Relaxed structures from a DFT study of these cases:
- an O vacancy with 2 N in place of 2 O beside it near the interface of amorphous Al2O3 on amorphous InGaZnO4
- an O vacancy near the interface of amorphous Al2O3 on amorphous InGaZnO4

They can include metastable forms and reference structures, such as a clean host or a free molecule. Learned potentials proposed many of the starting structures, and made any amorphous part.

A periodic cell (Al52Ga20In20N2O155Zn20, charge +4), relaxed in r2SCAN:
269
Lattice="11 0 0 0 11 0 0 0 25.6374" pbc="T T T"
O 7.562 9.48 0.239
O 0.272 9.905 0.228
Ga 8.277 3.752 0.255
In 2.572 3.956 0.5
Zn 6.912 0.241 0.683
Zn 3.533 0.544 0.684
O 5.685 7.176 0.657
Ga 5.673 5.285 1.097
O 8.959 5.3 1.115
In 3.559 7.515 1.08
O 1.383 7.716 1.142
In 9.404 9.091 1.061
O 5.812 3.232 1.171
In 10.95 6.14 1.174
O 3.822 5.392 1.336
O 9.106 2.773 1.627
Zn 0.03 2.878 1.63
O 3.334 9.809 1.601
O 0.375 0.958 1.729
O 3.056 2.202 1.655
Zn 1.454 9.644 1.84
O 0.911 4.477 2.196
O 5.811 0.291 2.364
O 9.634 7.531 2.543
O 8.786 10.621 2.458
Ga 5.788 2.126 2.572
O 6.386 5.557 2.883
Zn 8.435 5.822 2.978
Ga 10.365 0.295 3.101
O 4.301 7.698 3.099
Ga 2.844 2.028 3.454
Zn 8.857 2.874 3.537
O 0.388 9.723 3.505
In 4.272 9.895 3.488
O 1.044 6.723 3.73
O 7.157 2.105 3.814
O 4.595 2.699 3.899
Zn 4.983 4.7 3.988
Ga 1.318 4.876 3.985
Ga 10.715 7.981 3.986
In 7.368 10.914 4.109
O 2.905 0.366 4.186
Zn 2.866 7.12 4.243
O 9.357 4.556 4.26
In 6.032 7.329 4.313
O 1.639 3.019 4.383
O 10.102 1.478 4.491
O 6.012 9.391 4.484
O 3.198 5.207 4.559
O 7.93 6.885 5.01
Zn 1.588 10.193 5.041
O 2.932 8.817 5.111
Ga 5.719 2.416 5.497
O 8.751 10.053 5.476
O 6.182 4.234 5.564
Zn 0.129 2.947 5.669
O 10.633 8.114 5.797
O 6.61 0.894 5.922
O 0.84 4.916 5.919
In 8.3 4.99 5.976
O 5.058 6.826 6.149
In 2.789 4.06 6.376
In 9.748 0.546 6.476
O 4.143 2.337 6.577
In 8.646 8.232 6.59
O 0.797 10.749 6.732
Zn 0.286 6.54 6.766
In 3.832 8.277 6.928
O 9.719 2.646 7.041
Zn 2.737 0.942 7.066
O 1.499 2.528 7.181
O 4.124 10.395 7.266
Zn 5.646 5.4 7.38
O 9.393 6.298 7.426
O 1.721 7.695 7.642
In 6.371 10.785 7.611
O 7.424 4.459 7.814
O 7.036 8.779 7.809
Ga 0.786 9.306 7.911
O 3.995 4.526 8.02
O 8.441 0.407 8.153
In 8.089 2.549 8.513
Ga 4.425 2.727 8.518
O 6.086 1.874 8.582
O 10.116 9.058 8.705
In 0.232 3.043 8.776
O 4.162 8.327 9.042
O 3.337 1.193 9.123
Zn 8.48 5.555 9.062
Ga 3.862 10.252 9.155
O 5.956 6.116 9.313
O 1.956 9.804 9.332
O 10.941 1.157 9.617
Zn 2.283 7.692 9.63
O 9.42 3.828 9.665
In 6.272 8.17 9.673
O 5.692 10.357 9.741
In 9.371 10.915 10.005
Zn 1.646 0.539 10.128
O 1.652 3.811 10.084
Ga 10 7.908 10.214
O 4.574 3.435 10.344
O 8.339 7.043 10.334
Zn 6.141 1.207 10.437
Ga 4.733 5.28 10.384
O 0.557 6.996 10.453
O 8.078 1.512 10.603
O 3.224 6.401 10.776
Ga 2.966 2.943 11.158
O 9.761 9.379 11.385
In 1.346 5.361 11.537
O 2.255 1.365 11.741
In 9.216 2.924 11.684
O 3.251 9.297 11.829
O 5.169 1.235 12.04
O 5.785 8.493 11.987
O 5.399 5.861 12.127
Zn 7.469 6.297 12.09
Ga 4.182 7.439 12.085
O 10.706 4.269 12.32
Zn 4.744 10.374 12.364
O 2.884 4.199 12.505
O 7.892 4.457 12.483
O 10.229 1.243 12.696
Ga 1.037 1.278 13.081
Ga 9.747 8.894 13.171
O 8.187 7.816 13.281
Ga 2.186 9.077 13.335
Ga 6.239 1.486 13.495
Zn 4.473 4.545 13.488
O 0.469 8.147 13.494
O 3.115 7.35 13.556
O 7.98 2.13 13.689
Ga 6.61 8.687 13.721
O 1.44 10.722 13.941
Al 0.002 4.079 14.029
N 6.099 10.574 14.023
N 5.875 3.341 14.115
Al 7.769 3.971 14.194
O 0.916 2.611 14.335
O 1.075 5.442 14.274
O 9.493 9.95 14.646
In 9.466 1.05 14.771
O 9.46 3.904 14.902
Al 0.666 7.043 14.875
O 7.391 5.537 15.078
O 3.13 9.27 15.083
O 4.113 5.713 15.23
O 5.708 7.719 15.207
Al 3.673 7.565 15.321
O 10.149 7.249 15.719
Al 1.971 10.446 15.673
O 2.943 3.475 15.778
Al 2.213 5.111 15.774
Al 5.782 5.852 15.828
Al 6.399 10.728 15.778
O 2.011 6.922 16.044
Al 1.34 2.515 16.115
Al 8.541 6.539 16.127
Al 9.812 9.015 16.181
O 7.875 0.428 16.256
O 2.25 1.027 16.29
O 10.506 1.891 16.439
O 8.119 8.362 16.352
O 0.495 9.655 16.365
O 0.623 4.256 16.509
Al 9.792 3.596 16.735
O 5.617 4.336 16.892
O 5.531 9.781 16.89
Al 6.484 8.24 17.025
O 7.992 2.884 17.213
Al 3.998 3.685 17.158
O 8.919 5.175 17.238
O 4.091 7.664 17.29
O 6.752 6.465 17.352
Al 7.243 4.411 17.638
O 2.781 5.048 17.748
O 2.732 10.179 17.666
Al 7.875 1.248 17.831
Al 4.168 9.308 17.905
O 4.222 2.196 18.016
Al 2.63 1.062 18.143
O 1.511 2.518 18.1
Al 0.999 9.587 18.079
Al 2.739 6.832 18.166
Al 1.111 4.279 18.455
O 10.158 9.09 18.471
O 6.432 0.597 18.627
O 10.246 3.47 18.566
O 1.407 7.952 18.553
O 9.302 0.825 18.774
Al 10.871 1.781 18.759
O 0.16 5.749 18.822
O 6.767 8.523 18.779
O 0.85 0.18 18.861
Al 9.462 5.044 19.222
Al 7.241 6.818 19.225
Al 10.728 7.436 19.224
O 7.453 4.801 19.351
O 8.988 6.848 19.351
Al 5.101 1.578 19.484
Al 9.463 10.284 19.643
O 4.545 9.359 19.655
O 3.365 0.87 19.837
O 3.458 6.724 19.829
Al 6.366 10.003 19.834
O 1.865 4.235 20.234
O 5.944 6.419 20.376
O 0.436 1.883 20.508
O 5.986 2.844 20.463
O 7.985 10.21 20.526
Al 4.819 7.773 20.725
Al 0.962 0.161 20.753
Al 6.139 4.652 20.815
O 5.565 0.394 20.885
O 9.767 4.718 20.948
Al 2.934 5.471 20.947
O 2.097 9.757 20.859
O 0.126 7.462 20.966
Al 3.772 10.509 20.954
O 10.449 10.289 21.068
Al 1.316 3.033 21.437
O 6.173 8.817 21.471
O 4.345 4.599 21.619
Al 6.585 1.686 21.831
Al 0.042 5.759 21.832
Al 1.682 8.184 21.777
O 3.601 8.169 22.009
O 1.81 6.279 22.064
O 8.253 2.348 22.244
Al 7.578 9.634 22.157
O 7.18 4.87 22.311
Al 8.848 4.182 22.39
O 2.689 2.441 22.462
O 0.99 0.409 22.558
O 0.477 4.01 22.623
O 3.865 10.926 22.761
Al 4.117 3.388 22.913
Al 10.588 10.21 22.883
O 6.985 0.126 23.03
O 9.043 9.072 22.998
O 5.597 2.429 23.131
O 9.78 5.954 23.089
Al 2.459 0.852 23.309
O 0.74 8.807 23.267
O 5.013 6.415 23.649
Al 4.141 7.898 23.647
Al 6.583 5.758 23.73
Al 9.268 7.464 23.781
Al 5.341 10.825 23.756
Al 8.679 1.694 23.86
O 9.978 0.515 24.181
O 9.314 3.546 24.183
O 7.573 7.162 24.216
Al 0.106 3.93 24.319
O 5.355 9.115 24.253
O 4.032 3.481 24.681
O 2.816 8.038 24.764
O 2.144 0.537 24.971
Al 5.687 2.65 25.022
Al 1.035 8.382 25.018
O 6.689 4.609 25.108
O 5.191 0.816 25.237
O 7.506 1.971 25.198
O 0.985 5.147 25.219
Al 6.553 8.225 25.216
O 0.568 2.568 25.332
O 10.25 7.652 25.252
Al 0.429 0.735 25.487

A periodic cell (Al52Ga20In20N2O155Zn20, charge +4), relaxed in r2SCAN:
269
Lattice="11 0 0 0 11 0 0 0 25.6374" pbc="T T T"
Ga 8.296 3.736 0.264
O 7.596 9.486 0.251
O 0.289 9.916 0.261
In 2.595 3.947 0.509
Zn 6.912 0.23 0.697
Zn 3.568 0.525 0.679
O 5.713 7.182 0.666
Ga 5.701 5.284 1.1
O 8.989 5.29 1.094
In 3.585 7.512 1.09
O 1.409 7.717 1.148
In 9.427 9.098 1.096
O 5.864 3.228 1.186
In 10.973 6.144 1.158
O 3.851 5.385 1.349
O 3.08 2.186 1.644
O 9.103 2.751 1.647
O 3.359 9.799 1.613
Zn 0.023 2.874 1.653
O 0.389 0.959 1.766
Zn 1.481 9.638 1.859
O 0.92 4.474 2.183
O 5.808 0.286 2.354
O 9.643 7.507 2.545
O 8.806 10.592 2.535
Ga 5.807 2.11 2.582
O 6.409 5.551 2.893
Zn 8.453 5.79 2.948
Ga 10.387 0.293 3.149
O 4.342 7.685 3.108
Ga 2.851 2.009 3.442
O 0.394 9.695 3.505
In 4.324 9.895 3.487
Zn 8.857 2.83 3.559
O 1.065 6.713 3.718
O 7.151 2.072 3.855
O 4.598 2.693 3.887
Zn 4.975 4.697 3.973
Ga 1.31 4.858 3.97
Ga 10.722 7.951 3.991
O 2.932 0.352 4.191
O 9.338 4.537 4.241
Zn 2.888 7.1 4.225
In 7.434 10.918 4.223
In 6.082 7.326 4.321
O 1.63 2.992 4.356
O 10.081 1.447 4.549
O 6.065 9.389 4.478
O 3.185 5.186 4.553
Zn 1.614 10.147 5.003
O 7.955 6.897 5.069
O 2.967 8.79 5.095
Ga 5.686 2.39 5.502
Zn 0.086 2.893 5.633
O 6.151 4.212 5.561
O 8.78 10.087 5.641
O 10.648 8.078 5.797
O 0.79 4.879 5.873
O 6.587 0.897 5.995
In 8.306 4.974 5.967
O 5.062 6.773 6.121
In 2.733 4.038 6.355
O 4.074 2.318 6.534
In 9.801 0.523 6.718
In 8.682 8.233 6.688
O 0.857 10.7 6.702
Zn 0.257 6.482 6.757
In 3.853 8.216 6.919
Zn 2.669 0.899 6.971
O 9.644 2.658 7.042
O 1.428 2.529 7.154
O 4.147 10.328 7.23
Zn 5.611 5.322 7.331
O 9.38 6.229 7.441
O 1.742 7.602 7.594
In 6.339 10.786 7.697
O 7.381 4.416 7.775
O 6.985 8.771 7.848
Ga 0.768 9.206 7.83
O 3.939 4.487 8.031
O 8.366 0.381 8.311
In 7.996 2.518 8.514
Ga 4.281 2.671 8.488
O 10.071 8.891 8.51
O 5.966 1.887 8.601
In 0.134 3.077 8.741
O 3.221 1.133 8.979
Zn 8.398 5.503 9.048
O 4.144 8.267 9.045
Ga 3.757 10.185 9.078
O 10.85 1.04 9.226
O 5.902 6.021 9.258
O 1.883 9.731 9.283
Zn 2.178 7.557 9.575
O 9.329 3.819 9.678
In 6.249 8.074 9.654
Zn 1.542 0.559 9.925
O 5.493 10.408 9.85
O 1.506 3.925 10.034
Ga 9.881 7.895 10.093
In 9.334 0.124 10.304
Ga 4.625 5.212 10.29
O 8.236 6.987 10.313
O 4.405 3.349 10.383
O 0.408 6.951 10.418
Zn 5.908 1.43 10.501
O 7.855 1.628 10.605
O 3.134 6.314 10.715
Ga 2.728 3.057 11.174
O 9.59 9.309 11.29
O 2.128 1.381 11.56
In 0.957 5.327 11.627
In 9.023 2.927 11.71
O 3.161 9.185 11.728
Zn 4.75 10.279 11.836
Ga 4.104 7.46 11.885
O 5.744 8.467 11.913
O 5.318 5.824 12.045
Zn 7.448 6.193 12.124
O 10.128 0.952 12.23
O 5.168 1.079 12.19
O 10.791 3.67 12.339
O 2.564 4.197 12.605
O 7.77 4.371 12.574
Ga 0.862 1.189 12.846
Ga 9.664 8.928 13.1
O 8.152 7.751 13.286
Ga 2.139 9.051 13.263
Zn 3.958 5.176 13.381
O 3.215 7.215 13.466
O 0.409 8.261 13.475
Ga 6.205 1.218 13.681
O 7.972 1.963 13.653
O 0.25 5.652 13.689
Ga 6.53 8.569 13.68
O 1.481 10.739 13.802
Al 10.927 3.972 14.122
Al 7.605 3.738 14.236
N 6.484 10.395 14.156
O 0.576 2.248 14.343
O 9.508 10.039 14.564
Al 0.445 6.997 14.733
In 9.58 1.155 14.817
N 5.857 2.76 14.791
O 9.323 3.653 14.97
O 7.332 5.393 15.035
O 3.058 9.2 14.982
O 5.685 7.631 15.205
O 4.104 5.675 15.303
Al 3.591 7.516 15.276
Al 1.955 10.46 15.543
O 3.049 3.417 15.745
O 1.898 6.772 15.686
O 9.96 7.34 15.719
O 0.663 4.235 15.926
Al 5.785 5.821 15.854
Al 6.991 10.351 15.895
Al 2.383 5.054 16.045
Al 8.511 6.348 16.045
Al 1.377 2.502 16.058
Al 9.773 9.127 16.149
O 2.28 1.02 16.197
O 8.143 0.532 16.327
Al 4.686 3.011 16.325
O 7.962 8.852 16.314
O 0.477 9.72 16.306
O 10.6 1.898 16.654
Al 9.784 3.542 16.779
O 5.593 9.789 16.843
O 5.653 4.391 16.996
Al 6.455 8.22 17.042
O 8.987 5.135 17.226
O 6.961 6.519 17.226
O 4.012 7.681 17.266
O 8.033 2.893 17.381
O 2.763 10.204 17.594
O 4.463 1.937 17.709
Al 7.271 4.414 17.706
O 2.514 5.241 17.802
Al 4.211 9.364 17.84
Al 7.983 1.247 17.916
Al 2.755 1.107 18.018
O 1.644 2.619 18.023
Al 1.028 9.649 18.01
Al 2.761 6.897 18.325
O 10.183 9.145 18.448
O 10.411 3.562 18.543
O 1.418 8.015 18.511
O 6.568 0.518 18.648
Al 10.974 1.806 18.648
Al 1.231 4.31 18.695
O 0.919 0.217 18.824
O 6.752 8.469 18.79
O 9.385 0.897 18.891
O 0.206 5.791 18.921
Al 9.539 5.096 19.244
Al 10.774 7.499 19.239
Al 7.312 6.839 19.304
Al 5.207 1.568 19.366
O 7.515 4.89 19.376
O 9.047 6.9 19.363
O 4.575 9.393 19.624
O 3.473 0.96 19.727
Al 9.523 10.318 19.656
Al 6.413 9.992 19.83
O 3.486 6.761 19.926
O 0.54 1.938 20.438
O 6.038 2.867 20.391
O 1.947 4.26 20.365
O 5.969 6.441 20.404
O 8.042 10.153 20.516
Al 1 0.211 20.72
Al 4.853 7.821 20.749
Al 6.157 4.671 20.831
O 5.615 0.422 20.856
O 2.167 9.84 20.863
Al 3.831 10.609 20.897
O 9.809 4.74 20.963
O 0.199 7.523 20.98
Al 2.993 5.515 21.073
O 10.512 10.311 21.07
Al 1.349 3.017 21.504
O 6.199 8.849 21.477
O 4.409 4.611 21.67
Al 6.618 1.713 21.797
Al 1.735 8.247 21.802
Al 0.083 5.796 21.853
O 3.629 8.197 22.035
O 1.835 6.313 22.148
O 8.288 2.363 22.232
Al 7.624 9.643 22.159
O 7.216 4.882 22.318
Al 8.891 4.197 22.402
O 1.007 0.496 22.535
O 2.735 2.452 22.502
O 0.482 4.004 22.65
O 3.913 10.964 22.733
Al 4.164 3.386 22.939
Al 10.632 10.254 22.883
O 7.035 0.144 23.017
O 9.088 9.088 23
O 5.644 2.434 23.119
O 9.808 5.98 23.095
Al 2.491 0.846 23.312
O 0.801 8.881 23.286
Al 6.611 5.769 23.738
O 5.047 6.444 23.666
Al 4.172 7.925 23.667
Al 5.384 10.846 23.735
Al 8.691 1.687 23.849
Al 9.295 7.485 23.793
O 10.008 0.526 24.185
O 9.334 3.547 24.193
O 7.601 7.177 24.222
Al 0.124 3.92 24.344
O 5.392 9.141 24.259
O 4.08 3.484 24.701
O 2.847 8.062 24.783
O 2.162 0.517 24.971
Al 5.727 2.652 25.031
Al 1.065 8.409 25.032
O 6.709 4.612 25.111
O 5.217 0.822 25.225
O 7.531 1.967 25.196
O 1.019 5.141 25.221
Al 6.58 8.236 25.226
O 10.286 7.672 25.255
O 0.592 2.564 25.361
Al 0.454 0.736 25.513

A periodic cell (Al52Ga20In20N2O155Zn20, charge +4), relaxed in r2SCAN:
269
Lattice="11 0 0 0 11 0 0 0 25.6374" pbc="T T T"
Ga 8.251 3.744 0.246
O 7.545 9.485 0.218
O 0.267 9.919 0.198
In 2.558 3.953 0.472
Zn 6.877 0.251 0.607
O 5.668 7.181 0.617
Zn 3.533 0.546 0.651
In 3.548 7.51 1.042
In 9.39 9.091 1.049
O 5.829 3.224 1.144
Ga 5.664 5.292 1.067
O 8.954 5.29 1.09
O 1.372 7.719 1.111
In 10.944 6.138 1.165
O 3.814 5.388 1.312
O 3.339 9.797 1.547
O 3.068 2.208 1.625
O 9.067 2.737 1.609
Zn 10.99 2.887 1.611
O 0.375 0.967 1.713
Zn 1.458 9.644 1.807
O 0.912 4.463 2.193
O 5.811 0.275 2.306
Ga 5.803 2.104 2.543
O 9.651 7.515 2.528
O 8.815 10.578 2.492
O 6.391 5.548 2.854
Zn 8.448 5.791 2.96
Ga 10.396 0.279 3.096
O 4.317 7.693 3.067
Ga 2.859 2.018 3.423
In 4.305 9.882 3.422
Zn 8.854 2.831 3.527
O 0.427 9.709 3.501
O 1.071 6.703 3.718
O 7.155 2.041 3.817
O 4.616 2.67 3.884
Zn 5.004 4.667 3.963
Ga 1.36 4.857 3.98
Ga 10.742 7.965 3.967
O 2.935 0.343 4.12
In 7.399 10.884 4.14
O 9.354 4.516 4.246
Zn 2.887 7.119 4.229
In 6.051 7.31 4.278
O 1.679 3 4.395
O 10.125 1.451 4.499
O 6.022 9.379 4.473
O 3.24 5.198 4.582
O 7.942 6.864 4.997
Zn 1.646 10.194 5.024
O 2.987 8.815 5.112
Ga 5.752 2.366 5.483
O 6.213 4.19 5.529
O 8.769 10.018 5.513
Zn 0.154 2.938 5.681
O 10.642 8.076 5.779
O 0.877 4.889 5.919
O 6.68 0.885 5.998
In 8.304 4.959 5.96
O 5.161 6.82 6.175
In 2.839 4.015 6.386
In 9.803 0.511 6.481
O 4.21 2.303 6.611
In 8.659 8.19 6.6
Zn 0.302 6.518 6.726
O 0.882 10.733 6.734
In 3.936 8.299 6.888
Zn 2.792 0.942 7.133
O 9.749 2.613 7.067
O 1.532 2.525 7.216
Zn 5.645 5.289 7.295
O 4.205 10.387 7.332
O 9.39 6.247 7.408
O 1.793 7.647 7.619
In 6.427 10.765 7.703
O 7.402 4.406 7.81
O 7.128 8.743 7.95
Ga 0.933 9.296 7.923
O 4.057 4.476 8.051
O 8.508 0.359 8.161
In 8.089 2.478 8.541
Ga 4.517 2.708 8.597
O 10.264 9.02 8.685
O 6.12 1.789 8.78
In 0.245 3.033 8.794
Zn 8.4 5.519 9.046
O 4.219 8.253 9.014
O 3.382 1.225 9.157
Ga 3.909 10.218 9.217
O 2.049 9.822 9.357
Zn 2.485 7.419 9.501
O 10.988 1.147 9.664
O 9.407 3.753 9.685
O 6.271 6.051 9.679
In 6.225 8.138 9.771
O 5.705 10.287 9.832
In 9.435 10.85 9.995
Zn 1.711 0.553 10.146
O 1.57 3.896 10.171
Ga 10.284 7.87 10.16
O 8.894 6.724 10.418
O 4.651 3.413 10.499
O 8.116 1.387 10.632
O 0.882 7.113 10.603
Zn 6.193 1.033 10.734
Ga 5.064 5.207 10.769
O 3.471 6.284 10.817
Ga 2.932 3.035 11.124
O 9.779 9.274 11.323
In 9.227 2.856 11.642
O 2.347 1.41 11.748
In 1.425 5.451 11.732
O 3.316 9.323 11.977
Zn 8.88 5.741 12.099
Ga 4.04 7.503 12.104
O 5.809 8.252 12.122
O 10.541 4.583 12.393
O 5.514 0.748 12.488
O 7.819 4.149 12.512
O 10.284 1.354 12.637
O 2.795 4.139 12.6
O 5.354 5.733 12.617
Ga 1.104 1.388 13.049
Zn 4.916 9.998 12.976
Ga 9.582 8.761 13.074
O 8.405 7.294 13.267
Ga 2.021 9.072 13.305
Ga 6.546 6.984 13.43
O 2.91 7.274 13.515
Zn 4.266 4.362 13.749
O 0.289 8.214 13.655
O 1.26 10.765 13.899
Ga 5.952 1.403 14.14
Al 10.899 4.204 14.116
O 8.918 10.117 14.093
O 7.772 1.89 14.181
Al 7.556 3.738 14.237
O 0.828 2.706 14.299
O 0.945 5.575 14.407
In 9.641 1.116 14.664
N 5.515 3.141 14.704
O 9.328 3.872 14.883
O 7.184 5.518 14.928
N 5.819 10.486 14.877
O 3.024 9.298 14.973
Al 0.49 7.15 15.086
O 5.561 7.527 15.059
Al 3.562 7.561 15.239
Al 7.58 10.031 15.218
O 3.95 5.713 15.379
Al 1.866 10.482 15.608
O 2.866 3.512 15.807
Al 5.639 5.737 15.948
Al 2.189 5.181 15.965
O 9.993 7.345 16.038
O 7.88 8.437 16.009
Al 1.281 2.583 16.104
Al 8.371 6.48 16.115
O 1.953 7.099 16.093
O 2.181 1.078 16.174
Al 4.499 3.101 16.342
O 0.349 9.744 16.344
O 10.499 1.881 16.408
O 5.539 9.95 16.361
O 0.499 4.258 16.473
O 8.54 10.786 16.519
Al 9.642 9.139 16.647
Al 9.729 3.546 16.709
Al 6.203 8.241 16.742
O 7.919 2.628 17.13
O 5.595 4.33 17.078
O 8.719 5.037 17.144
O 6.743 6.564 17.207
O 4.156 7.858 17.196
O 2.683 10.242 17.549
Al 7.958 0.99 17.748
O 4.34 1.948 17.671
Al 7.215 4.114 17.723
Al 4.238 9.558 17.718
O 2.48 5.293 17.766
Al 2.658 1.164 18.011
Al 0.994 9.671 18.046
O 1.473 2.554 18.075
Al 2.682 7.005 18.096
Al 1.073 4.367 18.441
O 6.449 0.478 18.51
O 10.152 3.472 18.539
O 1.294 8.04 18.542
O 6.62 8.639 18.494
O 10.021 9.133 18.451
Al 10.857 1.832 18.796
O 10.998 5.767 18.797
O 0.776 0.192 18.878
O 9.287 0.895 18.887
Al 7.13 6.93 19.03
Al 9.357 5.057 19.213
O 8.863 6.899 19.213
Al 10.638 7.446 19.198
Al 5.138 1.571 19.31
O 7.444 4.754 19.332
O 4.498 9.466 19.517
O 3.385 0.975 19.696
Al 6.339 10.012 19.734
Al 9.461 10.348 19.686
O 3.399 6.842 19.759
O 1.798 4.296 20.207
O 5.887 6.465 20.201
O 5.949 2.862 20.329
O 0.434 1.921 20.521
O 7.956 10.134 20.455
Al 4.746 7.826 20.617
Al 6.098 4.697 20.717
Al 0.928 0.198 20.766
O 5.558 0.433 20.773
Al 2.899 5.537 20.848
O 2.099 9.832 20.818
Al 3.766 10.618 20.846
O 9.72 4.764 20.929
O 0.05 7.51 20.929
O 10.431 10.308 21.093
O 6.118 8.829 21.338
Al 1.304 3.095 21.422
O 4.311 4.647 21.526
Al 6.543 1.722 21.749
Al 1.652 8.227 21.725
Al 0.006 5.797 21.799
O 1.777 6.331 21.988
O 3.571 8.194 21.955
Al 7.522 9.62 22.096
O 8.214 2.376 22.196
O 7.125 4.911 22.241
O 2.673 2.483 22.425
Al 8.796 4.221 22.355
O 0.968 0.431 22.567
O 0.461 4.061 22.605
O 3.855 10.985 22.675
O 6.929 0.127 22.935
Al 4.098 3.451 22.854
Al 10.555 10.227 22.897
O 8.988 9.086 22.972
O 5.576 2.484 23.053
O 9.748 5.976 23.07
O 0.712 8.821 23.236
Al 2.452 0.89 23.277
O 4.968 6.409 23.602
Al 4.11 7.899 23.589
Al 6.542 5.768 23.689
Al 5.31 10.835 23.69
Al 8.668 1.734 23.813
Al 9.232 7.483 23.761
O 9.285 3.563 24.144
O 9.945 0.533 24.163
O 7.534 7.171 24.177
O 5.34 9.12 24.183
Al 0.075 3.957 24.296
O 4.018 3.507 24.634
O 2.797 8.046 24.723
O 2.143 0.573 24.943
Al 5.672 2.675 24.964
Al 1.017 8.386 24.986
O 7.481 1.977 25.14
O 6.665 4.61 25.065
O 5.168 0.834 25.166
O 0.97 5.157 25.206
O 10.224 7.669 25.229
Al 6.527 8.24 25.18
O 0.534 2.586 25.309
Al 0.423 0.752 25.465
